Relaxed surfaces of SbK3S3 (P213)

Miller indices refer to the conventional cell with roughly a = 9.1 Å. A slab's termination, or an adsorbate's site, needn't be the most stable one. Unless it was free, the lattice is the bulk crystal's, which may come from another functional.

A (110) slab (24 K, 24 S and 8 Sb atoms), relaxed in r2SCAN+rVV10 with the first 22 atoms held:
56
Lattice="9.3874 0 0 0 13.2757 0 0 0 28.4564" pbc="T T F"
S 2.379 8.756 11.793
K 5.267 9.957 11.758
K 4.121 2.509 12.569
K 6.356 5.669 12.569
K 8.759 9.068 12.569
Sb 2.063 12.874 12.569
Sb 2.631 6.638 12.97
S 4.393 12.582 13.218
S 0.3 5.989 13.263
K 7.725 0 13.537
S 1.397 1.425 14.039
S 6.091 8.532 14.418
K 3.032 9.957 14.919
S 4.994 3.968 15.194
S 9.087 10.651 15.239
Sb 7.325 3.319 15.486
K 4.065 0.889 15.888
K 1.662 4.288 15.888
K 8.814 7.448 15.888
Sb 6.756 10.359 15.888
K 0.573 0 16.698
S 7.073 1.2 16.663
S 5.891 2.229 7.902
K 2.942 3.142 8.543
S 9.222 3.865 8.672
S 4.842 10.455 8.692
Sb 7.199 9.935 8.828
K 8.637 0.867 8.918
K 4.347 7.397 9.179
Sb 6.869 3.865 9.335
K 1.787 10.959 9.605
K 0.473 6.539 10.033
K 5.34 0.032 10.065
S 7.128 7.904 10.17
S 2.248 0.734 10.423
S 8.02 11.486 10.539
S 3.273 5.197 11.098
S 7.008 2.544 11.428
K 0.588 3.266 11.705
K 5.282 6.691 16.751
S 2.314 7.413 17.028
S 7.967 4.76 17.358
S 3.326 11.747 17.917
S 6.941 9.223 18.033
S 2.434 2.053 18.287
K 5.167 3.418 18.423
K 0.646 9.924 18.391
K 6.48 12.274 18.852
Sb 2.175 6.092 19.122
K 9.041 2.56 19.277
K 3.944 9.09 19.539
Sb 2.505 0.022 19.629
S 4.528 6.091 19.784
S 0.148 12.778 19.764
K 7.636 6.815 19.913
S 1.197 7.727 20.554

A (100) slab (24 K, 24 S and 8 Sb atoms), relaxed in r2SCAN+rVV10:
56
Lattice="9.3874 0 0 0 9.3874 0 0 0 33.7342" pbc="T T F"
S 2.235 3.331 7.748
K 0.948 0.397 7.798
K 8.646 4.206 7.988
S 9.225 7.066 8.944
K 3.06 6.148 9.265
Sb 6.87 7.37 9.516
S 6.11 5.068 9.676
S 3.255 0.344 9.844
Sb 2.383 2.619 10.026
S 9.379 2.219 10.437
K 6.163 1.694 10.597
K 8.828 5.165 11.548
K 0.619 8.763 11.547
S 7.014 7.959 11.875
S 2.308 6.053 12.513
K 4.11 8.798 12.723
K 5.355 5.316 12.762
S 5.013 2.306 13.597
K 1.721 3.017 13.847
Sb 7.351 2.038 14.246
S 8.027 4.367 14.465
S 1.427 9.089 14.558
Sb 2.087 6.756 14.832
K 7.756 7.716 15.182
S 4.427 7.008 15.458
K 4.097 0.619 16.252
K 5.298 4.125 16.288
S 7.101 1.399 16.584
S 2.408 3.295 17.15
K 0.604 0.568 17.446
K 8.791 4.074 17.483
S 9.121 7.074 18.276
K 3.062 6.365 18.552
Sb 6.78 7.325 18.902
S 6.12 4.992 19.177
S 3.334 0.327 19.27
Sb 2.657 2.656 19.488
K 6.415 1.677 19.888
S 0.319 2.387 20.137
K 8.804 5.283 21.011
K 0.661 8.765 20.972
S 7.002 8.028 21.221
S 2.32 6.122 21.859
K 5.312 5.318 22.188
K 4.134 8.916 22.186
K 1.469 3 23.137
S 4.685 2.474 23.298
Sb 7.077 2.075 23.708
S 7.949 4.35 23.89
S 1.416 9.013 24.058
Sb 2.176 6.711 24.218
K 7.753 7.933 24.469
S 4.532 7.015 24.79
K 3.952 0.488 25.746
K 5.641 4.297 25.936
S 6.929 1.362 25.986

A (201) slab (36 K, 36 S and 12 Sb atoms), relaxed in r2SCAN+rVV10 with the first 42 atoms held:
84
Lattice="9.3874 0 0 0 20.9908 0 0 0 30.0423" pbc="T T F"
S 6.091 11.828 11.978
K 3.032 13.338 12.003
K 4.121 5.529 12.129
S 9.087 14.097 12.087
S 7.073 18.177 12.229
K 0.573 17.049 12.641
Sb 6.756 14.025 12.795
Sb 2.063 2.767 13.049
K 5.267 20.735 13.203
S 2.379 19.607 13.615
K 8.814 11.264 13.715
S 4.393 2.695 13.757
K 7.725 3.455 13.841
S 1.397 4.965 13.866
S 3.296 15.997 14.135
S 4.994 7.743 14.157
K 8.759 20.147 14.253
Sb 7.325 7.22 14.64
K 1.662 8.266 14.715
K 5.322 10.777 14.815
S 2.315 11.611 14.865
S 7.009 13.578 15.177
K 0.629 14.412 15.227
K 6.356 16.923 15.327
Sb 2.631 17.969 15.402
K 4.065 5.042 15.789
S 7.99 9.192 15.908
S 0.3 17.446 15.885
K 3.032 0.743 16.201
S 6.091 20.224 16.176
S 9.087 1.503 16.285
K 4.121 13.925 16.327
S 7.073 5.582 16.427
K 0.573 4.454 16.839
Sb 6.756 1.431 16.993
Sb 2.063 11.164 17.247
K 5.267 8.14 17.401
S 2.379 7.012 17.813
K 8.814 19.66 17.914
S 4.393 11.092 17.955
K 7.725 11.851 18.039
S 1.397 13.361 18.064
S 5.944 3.992 7.818
S 9.27 5.769 8.055
K 3.036 5.148 8.172
K 0.913 8.711 8.251
Sb 6.937 5.948 8.745
K 8.68 2.958 9.221
S 2.213 11.361 9.524
S 3.262 7.755 10.05
K 8.588 11.905 10.043
S 4.791 20.257 10.126
Sb 7.145 19.753 10.366
K 5.349 2.417 10.485
S 2.258 3.206 10.661
K 1.769 0.064 10.814
S 7.046 5.2 11.106
K 0.599 6.099 11.103
K 6.19 8.554 11.233
Sb 2.412 9.713 11.246
S 8.005 0.751 11.514
S 0.033 9.125 11.484
K 4.237 17.569 11.594
K 8.931 7.62 18.448
S 3.312 3.447 18.528
S 4.727 16.064 18.558
Sb 7.105 15.476 18.796
K 1.496 16.635 18.809
K 5.293 19.089 18.939
S 2.352 19.989 18.936
K 6.463 4.134 19.228
S 6.952 0.992 19.381
K 0.655 1.781 19.557
Sb 2.451 5.436 19.676
S 0.098 4.932 19.917
K 3.894 13.284 19.999
S 7.955 17.434 19.992
S 6.906 13.828 20.518
K 3.986 1.241 20.821
Sb 2.243 19.241 21.297
K 5.606 16.478 21.792
K 7.73 20.041 21.87
S 4.576 19.419 21.987
S 1.25 0.206 22.225

A (111) slab (24 K, 24 S and 8 Sb atoms), relaxed in r2SCAN+rVV10 with the first 21 atoms held:
56
Lattice="13.2757 0 0 6.6379 11.4971 0 0 0 26.4325" pbc="T T F"
Sb 13.276 7.665 11.377
S 5.438 1.494 11.537
S 9.263 3.962 11.537
S 5.213 6.041 11.537
K 12.465 3.365 11.909
K 17.405 9.113 11.909
K 9.957 10.517 11.909
S 10.733 0.667 12.597
S 1.849 1.869 12.597
S 7.332 8.961 12.597
K 6.638 3.832 13.233
K 15.626 5.189 13.2
K 9.957 6.867 13.2
K 14.244 10.938 13.2
K 4.208 1.403 14.587
K 9.957 2.943 14.587
S 12.5 5.029 14.557
K 5.749 7.151 14.587
S 15.946 8.311 14.557
S 11.381 9.654 14.557
K 0 0 14.781
K 14.091 3.094 8.332
K 16.792 10.722 8.358
S 11.305 2.049 9.044
S 2.742 0.835 9.05
S 5.71 8.812 9.1
K 10.843 5.333 9.249
K 12.131 10.793 9.231
K 16.515 6.836 9.323
K 6.615 3.85 9.862
S 13.867 5.581 10.147
S 14.699 9.297 10.166
S 11.135 8.103 10.369
K 6.731 11.436 10.618
Sb 7.008 7.495 10.694
Sb 9.559 1.694 10.765
Sb 3.33 2.44 10.783
S 4.539 4.429 15.536
S 8.186 5.343 15.511
S 7.184 1.754 15.654
Sb 16.633 10.126 16.038
Sb 9.452 9.259 16.084
Sb 13.709 3.608 16.21
K 13.257 7.709 16.185
S 2.49 0.082 16.727
Sb 6.609 3.919 16.67
S 5.445 9.249 16.835
S 11.826 2.191 16.966
K 10.783 5.358 17.502
K 12.205 10.999 17.493
K 16.591 6.789 17.569
S 15.178 9.754 17.921
S 13.913 5.143 17.993
S 10.607 8.4 17.973
K 9.117 1.294 18.096
K 6.766 11.448 18.589
